Relaxed crystal structures

MgSe2O5 (Pbcn), relaxed in r2SCAN+rVV10:
{"group": "Pbcn", "cell": {"a": 6.793, "b": 10.341, "c": 5.991}, "sites": [["Mg", "4c", 0, 0.0592, 0.25], ["Se", "8d", 0.1318, 0.3452, 0.0274], ["O", "4c", 0, 0.4314, 0.25], ["O", "8d", 0.1579, 0.0681, 0.547], ["O", "8d", 0.1915, 0.2074, 0.1545]]}

MgSb2O4 (P42/mbc), relaxed in r2SCAN+rVV10:
{"group": "P4_2/mbc", "cell": {"a": 8.441, "c": 5.93}, "sites": [["Mg", "4d", 0, 0.5, 0.25], ["Sb", "8h", 0.1736, 0.1643, 0], ["O", "8g", 0.6765, 0.1765, 0.25], ["O", "8h", 0.099, 0.6364, 0]]}

SeO2 (Pbcm), relaxed in r2SCAN+rVV10:
{"group": "Pbcm", "cell": {"a": 3.831, "b": 8.516, "c": 5.133}, "sites": [["Se", "4d", 0.0003, 0.1438, 0.25], ["O", "4c", -0.2361, 0.25, 0], ["O", "4d", -0.2299, -0.016, 0.25]]}

SeO2 (Pnma), relaxed in r2SCAN+rVV10:
{"group": "Pnma", "cell": {"a": 16.64, "b": 5.104, "c": 3.947}, "sites": [["Se", "4c", 0.0728, 0.25, -0.0057], ["Se", "4c", 0.1847, 0.75, -0.036], ["O", "8d", 0.1262, 0.001, -0.2434], ["O", "4c", -0.0099, 0.25, -0.223], ["O", "4c", 0.2604, 0.75, -0.2957]]}

SeO2 (P212121), relaxed in r2SCAN:
{"group": "P2_12_12_1", "cell": {"a": 5.196, "b": 8.085, "c": 4.349}, "sites": [["Se", "4a", 0.9221, 0.0977, 0.1645], ["O", "4a", 0.7976, 0.2806, 0.189], ["O", "4a", 0.8556, 0.0349, 0.7772]]}

SeO2 (P21), relaxed in r2SCAN+rVV10:
{"group": "P2_1", "cell": {"a": 4.445, "b": 4.336, "c": 4.95, "beta": 111.39}, "sites": [["Se", "2a", 0.1703, 0.169, 0.2452], ["O", "2a", 0.5404, 0.1924, 0.2684], ["O", "2a", 0.058, 0.7746, 0.1355]]}

SeO2 (P63/m), relaxed in r2SCAN+rVV10:
{"group": "P6_3/m", "cell": {"a": 11.482, "c": 5.103}, "sites": [["Se", "6h", 0.2597, 0.0344, 0.25], ["Se", "6h", 0.4088, 0.0182, 0.75], ["O", "12i", 0.3871, 0.1176, 0.0008], ["O", "6h", 0.2006, 0.1371, 0.25], ["O", "6h", 0.5717, 0.0914, 0.75]]}

SeO2 (P212121), relaxed in r2SCAN:
{"group": "P2_12_12_1", "cell": {"a": 5.799, "b": 4.331, "c": 7.338}, "sites": [["Se", "4a", 0.3574, 1.0129, 0.1283], ["O", "4a", 0.3794, 0.2914, 0.3067], ["O", "4a", 0.4696, 0.1727, 0.9502]]}

SeO2 (P41), relaxed in r2SCAN+rVV10:
{"group": "P4_1", "cell": {"a": 4.377, "c": 10.097}, "sites": [["Se", "4a", 0.2834, 0.8725, 0], ["O", "4a", 0.258, 0.5042, 0.0184], ["O", "4a", 0.0427, -0.0328, 0.1428]]}

SeO2 (Cc), relaxed in r2SCAN:
{"group": "Cc", "cell": {"a": 4.368, "b": 10.401, "c": 4.468, "beta": 111.1}, "sites": [["Se", "4a", 0.012, 0.1119, 0.837], ["O", "4a", 0.6481, 0.1685, 0.6516], ["O", "4a", -0.0322, 0.0588, 0.2011]]}

SeO2 (P212121), relaxed in r2SCAN+rVV10:
{"group": "P2_12_12_1", "cell": {"a": 5.647, "b": 4.245, "c": 7.219}, "sites": [["Se", "4a", 0.3514, 0.0112, 0.1261], ["O", "4a", 0.3733, 0.296, 0.3067], ["O", "4a", 0.4673, 0.1763, 0.945]]}
